Relaxed structures from a DFT study of one K atom on free-standing monolayer 1H-MoSe2 with two Se vacancies, one in each face and as close as they can be

They can include metastable forms and reference structures, such as a clean host or a free molecule. Learned potentials proposed many of the starting structures, and made any amorphous part.

A slab (KMo27Se52, net moment 1 μB), relaxed in r2SCAN+rVV10:
80
Lattice="14.8664 8.5831 0 -14.8664 8.5831 0 0 0 17" pbc="T T F"
Se -1.601 2.703 5.622
Se 1.599 2.703 5.623
Se -9.932 5.733 5.58
Se -6.608 5.723 5.586
Se -3.291 5.681 5.589
Se -0.001 5.673 5.598
Se 3.289 5.681 5.589
Se 6.606 5.723 5.586
Se 9.93 5.733 5.58
Se -11.666 8.583 5.575
Se -8.288 8.586 5.584
Se -4.952 8.582 5.588
Se -1.652 8.581 5.585
Se 1.65 8.581 5.585
Se 4.95 8.582 5.588
Se 8.286 8.586 5.584
Se 11.665 8.583 5.575
Se -9.926 11.432 5.584
Se -6.605 11.445 5.583
Se 6.603 11.445 5.583
Se 9.924 11.432 5.584
Se -3.277 11.482 5.582
Se -0.001 11.476 5.579
Se 3.275 11.483 5.582
Se -1.569 14.443 5.588
Se 1.567 14.443 5.588
Mo -3.291 3.762 7.245
Mo 3.289 3.762 7.245
Mo -11.59 6.699 7.237
Mo -8.274 6.677 7.238
Mo -4.945 6.663 7.242
Mo -1.654 6.66 7.24
Mo 1.652 6.66 7.241
Mo 4.943 6.663 7.242
Mo 8.272 6.677 7.238
Mo 11.588 6.7 7.237
Mo -13.371 9.318 7.249
Mo 13.37 9.319 7.248
Mo -9.953 9.534 7.24
Mo -6.618 9.534 7.238
Mo 6.616 9.534 7.238
Mo 9.951 9.534 7.24
Mo -3.297 9.557 7.237
Mo -0.001 9.551 7.235
Mo 3.295 9.557 7.237
Mo -8.264 12.393 7.239
Mo -4.947 12.411 7.236
Mo 4.945 12.411 7.236
Mo 8.262 12.393 7.239
Mo -1.619 12.459 7.235
Mo 1.617 12.46 7.235
Mo -0.001 15.582 7.236
Mo -0.001 3.746 7.252
Se -1.621 2.698 8.871
Se 1.618 2.698 8.871
Se -6.613 5.723 8.892
Se -3.293 5.686 8.896
Se -0.001 5.702 8.881
Se 3.291 5.686 8.896
Se 6.611 5.723 8.892
Se -11.656 8.573 8.907
Se -8.285 8.585 8.893
Se -4.952 8.588 8.888
Se -1.653 8.59 8.888
Se 1.651 8.59 8.888
Se 4.95 8.588 8.888
Se 8.284 8.585 8.893
Se 11.654 8.574 8.907
Se -9.916 11.431 8.896
Se -6.602 11.445 8.891
Se 6.6 11.445 8.891
Se 9.914 11.431 8.896
Se -3.276 11.485 8.887
Se -0.001 11.477 8.89
Se 3.274 11.485 8.887
Se -4.936 14.313 8.892
Se 4.934 14.313 8.893
Se -1.569 14.44 8.882
Se 1.567 14.44 8.883
K -0.002 3.772 11.425

A slab (KMo27Se52, net moment 1 μB), relaxed in r2SCAN+rVV10:
80
Lattice="14.8664 8.5831 0 -14.8664 8.5831 0 0 0 17" pbc="T T F"
Se 1.57 2.747 6.012
Se -1.614 2.808 5.991
Se -4.944 2.881 6.005
Se 4.925 2.868 6.009
Se -3.301 5.726 6.008
Se -0.003 5.725 6.005
Se 3.285 5.698 6.012
Se 6.611 5.743 6.011
Se -9.931 5.754 6.004
Se -6.614 5.752 6.008
Se 9.948 5.768 6.007
Se -11.723 8.605 6.011
Se -8.31 8.615 6.012
Se -4.963 8.616 6.012
Se -1.656 8.607 6.009
Se 1.652 8.599 6.009
Se 4.959 8.597 6.012
Se 8.302 8.613 6.01
Se 11.709 8.636 6.02
Se -6.608 11.474 6.011
Se -3.277 11.503 6.01
Se 0.002 11.48 6.006
Se 3.287 11.481 6.007
Se 6.605 11.465 6.009
Se -1.554 14.443 6.02
Se 1.604 14.401 5.99
Mo -1.408 0.944 7.643
Mo 0.095 15.512 7.644
Mo 1.366 0.811 7.651
Mo -6.605 3.838 7.663
Mo -3.29 3.808 7.662
Mo -0.017 3.803 7.659
Mo 3.264 3.774 7.664
Mo 6.593 3.831 7.664
Mo -11.602 6.704 7.658
Mo -8.28 6.703 7.662
Mo -4.954 6.697 7.663
Mo -1.652 6.688 7.662
Mo 1.643 6.681 7.662
Mo 4.944 6.679 7.663
Mo 8.282 6.703 7.662
Mo 11.618 6.732 7.657
Mo -9.987 9.559 7.664
Mo -6.631 9.563 7.663
Mo -3.301 9.58 7.663
Mo 0.001 9.564 7.663
Mo 3.302 9.564 7.663
Mo 6.625 9.554 7.663
Mo 9.969 9.574 7.662
Mo -4.942 12.441 7.662
Mo 1.632 12.45 7.662
Mo 4.945 12.428 7.662
Mo -1.612 12.466 7.662
Se 1.564 2.743 9.305
Se -1.609 2.799 9.32
Se -4.947 2.883 9.318
Se 4.928 2.87 9.319
Se -3.3 5.726 9.316
Se -0.004 5.723 9.316
Se 3.284 5.701 9.314
Se 6.612 5.745 9.315
Se -9.932 5.754 9.316
Se -6.615 5.752 9.316
Se 9.95 5.769 9.312
Se -11.729 8.602 9.305
Se -8.309 8.614 9.314
Se -4.962 8.616 9.313
Se -1.656 8.606 9.316
Se 1.653 8.598 9.316
Se 4.959 8.597 9.313
Se 8.302 8.612 9.314
Se 11.719 8.637 9.29
Se -6.607 11.474 9.315
Se -3.278 11.504 9.314
Se 0.002 11.478 9.318
Se 3.288 11.482 9.316
Se 6.604 11.466 9.315
Se 1.599 14.41 9.32
Se -1.548 14.452 9.29
K -0.027 0.018 11.01

A slab (KMo27Se52, net moment 1 μB), relaxed in r2SCAN+rVV10:
80
Lattice="14.8664 8.5831 0 -14.8664 8.5831 0 0 0 17" pbc="T T F"
Se -3.254 5.867 6.31
Se 3.252 5.867 6.31
Se -11.464 8.444 6.342
Se -8.103 8.425 6.302
Se 8.101 8.425 6.302
Se 11.461 8.445 6.342
Se -1.698 14.305 6.312
Se 1.695 14.305 6.312
Se -1.557 2.958 6.385
Se 1.555 2.958 6.386
Se -6.49 5.601 6.38
Se 6.487 5.601 6.38
Se -0.001 5.895 6.358
Se -4.926 8.588 6.389
Se 4.923 8.588 6.389
Se -1.641 8.691 6.371
Se 1.638 8.692 6.371
Se -6.699 11.387 6.379
Se 6.697 11.386 6.379
Se -3.352 11.46 6.369
Se -0.001 11.527 6.403
Se 3.349 11.46 6.369
Se -5.043 14.237 6.407
Se 5.04 14.237 6.407
Se -10.12 11.287 6.479
Se 10.118 11.287 6.479
Mo -8.115 6.581 8.04
Mo 8.112 6.581 8.04
Mo -4.899 6.668 8.043
Mo 4.897 6.668 8.043
Mo -1.651 6.808 8.046
Mo 1.649 6.809 8.046
Mo -9.67 9.195 8.044
Mo 9.668 9.195 8.044
Mo -6.604 9.483 8.04
Mo 6.602 9.483 8.04
Mo -3.297 9.582 8.04
Mo -0.001 9.623 8.04
Mo 3.295 9.582 8.04
Mo -12.017 10.175 8.047
Mo 12.015 10.175 8.047
Mo -8.37 12.293 8.042
Mo -5.039 12.33 8.038
Mo 5.036 12.33 8.038
Mo 8.367 12.293 8.042
Mo -1.724 12.439 8.036
Mo 1.721 12.439 8.036
Mo -0.001 14.986 8.012
Mo -3.327 15.168 8.035
Mo 3.324 15.168 8.035
Mo -3.159 4.12 8.051
Mo -0.001 4.067 8.054
Mo 3.156 4.12 8.051
Se -10.109 11.288 9.611
Se 10.106 11.288 9.611
Se -1.567 2.971 9.73
Se 1.565 2.971 9.73
Se -6.493 5.601 9.703
Se 6.49 5.601 9.703
Se -0.001 5.907 9.742
Se -4.926 8.592 9.691
Se 4.923 8.592 9.691
Se -1.641 8.698 9.712
Se 1.639 8.698 9.712
Se -6.695 11.387 9.7
Se 6.693 11.387 9.7
Se -3.351 11.462 9.706
Se -0.001 11.529 9.671
Se 3.349 11.462 9.706
Se -5.04 14.236 9.669
Se 5.038 14.236 9.669
Se -1.688 14.312 9.745
Se 1.685 14.312 9.746
Se -3.259 5.878 9.783
Se 3.256 5.878 9.783
Se -11.454 8.436 9.752
Se -8.096 8.422 9.78
Se 8.093 8.422 9.78
Se 11.451 8.436 9.751
K -0.001 0.142 10.698

A slab (KMo27Se52, net moment 1 μB), relaxed in r2SCAN+rVV10:
80
Lattice="14.8664 8.5831 0 -14.8664 8.5831 0 0 0 17" pbc="T T F"
Se -3.237 5.914 6.621
Se 3.23 5.902 6.62
Se -8.12 8.427 6.616
Se 8.119 8.426 6.618
Se -3.501 11.41 6.616
Se 3.499 11.408 6.616
Se -1.565 3.005 6.699
Se 1.549 2.979 6.701
Se -9.737 5.623 6.694
Se -6.464 5.611 6.689
Se 6.462 5.611 6.688
Se 9.742 5.628 6.702
Se -0.003 5.923 6.691
Se -11.48 8.434 6.683
Se 11.479 8.436 6.688
Se -4.952 8.586 6.701
Se 4.949 8.578 6.703
Se -1.628 8.759 6.688
Se 1.627 8.755 6.689
Se -6.769 11.378 6.689
Se 6.768 11.376 6.69
Se -1.809 14.312 6.681
Se 1.812 14.315 6.68
Se -10.144 11.303 6.792
Se 10.145 11.303 6.793
Se 0 11.716 6.788
Mo -0.004 4.06 8.372
Mo -3.154 4.17 8.366
Mo 3.142 4.156 8.364
Mo -11.365 6.562 8.364
Mo -8.088 6.578 8.357
Mo 8.084 6.579 8.358
Mo -4.892 6.683 8.355
Mo 4.887 6.672 8.355
Mo -1.652 6.872 8.359
Mo 1.648 6.865 8.359
Mo -9.677 9.215 8.361
Mo 9.675 9.218 8.364
Mo -6.633 9.482 8.354
Mo 6.629 9.479 8.354
Mo -3.334 9.595 8.354
Mo 3.333 9.592 8.354
Mo 0 9.712 8.355
Mo -12.028 10.204 8.372
Mo 12.024 10.219 8.374
Mo -8.41 12.309 8.357
Mo -5.119 12.303 8.357
Mo 5.117 12.304 8.357
Mo 8.409 12.309 8.357
Mo -2.036 12.362 8.36
Mo 2.038 12.364 8.359
Mo 0.003 13.891 8.361
Mo -3.487 15.15 8.366
Se -10.135 11.306 9.93
Se 10.134 11.307 9.933
Se 0.001 11.706 9.927
Se -9.728 5.618 10.025
Se -6.463 5.613 10.023
Se 6.46 5.611 10.024
Se 9.732 5.621 10.021
Se -0.003 5.94 10.037
Se -4.952 8.587 10.005
Se 4.948 8.58 10.004
Se -1.629 8.764 10.023
Se 1.628 8.759 10.021
Se -6.769 11.376 10.022
Se 6.767 11.375 10.021
Se -1.58 3.034 10.062
Se 1.565 3.007 10.056
Se -3.242 5.929 10.097
Se 3.235 5.914 10.097
Se -11.451 8.429 10.067
Se -8.109 8.424 10.097
Se 8.105 8.423 10.098
Se 11.448 8.432 10.066
Se -3.506 11.403 10.097
Se 3.505 11.401 10.096
Se -1.816 14.293 10.058
Se 1.821 14.299 10.057
K -0.014 0.035 10.384

A slab (KMo27Se52, net moment 1 μB), relaxed in r2SCAN+rVV10:
80
Lattice="14.8664 8.5831 0 -14.8664 8.5831 0 0 0 17" pbc="T T F"
Se 1.608 2.996 6.104
Se -6.548 5.643 6.141
Se 9.822 5.672 6.138
Se 3.264 5.908 6.072
Se -11.465 8.479 6.102
Se -8.117 8.458 6.071
Se 8.245 8.547 6.145
Se 11.576 8.492 6.112
Se -1.661 8.6 6.144
Se 1.612 8.676 6.141
Se 6.616 11.43 6.143
Se 9.952 11.378 6.148
Se -3.342 11.453 6.145
Se -0.038 11.516 6.148
Se -1.725 14.365 6.111
Se -1.575 2.618 6.185
Se 4.762 2.75 6.245
Se -3.265 5.634 6.154
Se -0.02 5.75 6.166
Se 6.528 5.677 6.154
Se -4.916 8.536 6.155
Se 4.933 8.642 6.155
Se -6.687 11.401 6.154
Se 3.245 11.524 6.154
Se 4.968 14.277 6.167
Se 1.479 14.497 6.185
Mo 2.835 1.636 7.811
Mo -3.256 3.701 7.808
Mo -0.037 3.807 7.805
Mo 6.512 3.761 7.807
Mo 3.166 4.158 7.812
Mo -8.178 6.613 7.807
Mo -4.914 6.607 7.806
Mo 8.191 6.634 7.803
Mo 11.467 6.622 7.802
Mo -1.664 6.684 7.805
Mo 4.91 6.723 7.806
Mo 1.636 6.778 7.807
Mo -9.682 9.247 7.812
Mo 13.259 9.153 7.792
Mo -6.589 9.476 7.806
Mo -3.303 9.541 7.803
Mo 6.61 9.537 7.803
Mo 9.912 9.483 7.802
Mo -0.035 9.6 7.805
Mo 3.263 9.609 7.805
Mo 8.295 12.339 7.805
Mo -5.027 12.362 7.803
Mo -1.699 12.429 7.802
Mo 4.955 12.385 7.805
Mo 1.576 12.499 7.808
Mo 3.278 15.234 7.805
Mo -0.313 15.494 7.792
Se -1.574 2.611 9.424
Se 4.771 2.756 9.375
Se -0.023 5.753 9.446
Se 4.97 14.273 9.445
Se 1.474 14.501 9.423
Se 1.609 3.012 9.523
Se -6.547 5.641 9.469
Se -3.265 5.638 9.457
Se 6.531 5.68 9.456
Se 9.823 5.673 9.467
Se 3.267 5.919 9.544
Se -11.451 8.472 9.525
Se -8.107 8.455 9.544
Se -4.913 8.537 9.454
Se 8.246 8.548 9.46
Se 11.577 8.496 9.481
Se -1.662 8.601 9.464
Se 4.935 8.644 9.454
Se 1.611 8.678 9.469
Se -6.682 11.402 9.456
Se 6.616 11.429 9.464
Se 9.947 11.377 9.461
Se -3.342 11.453 9.46
Se -0.042 11.512 9.461
Se 3.249 11.522 9.457
Se -1.721 14.365 9.481
K 0.251 0.146 10.929
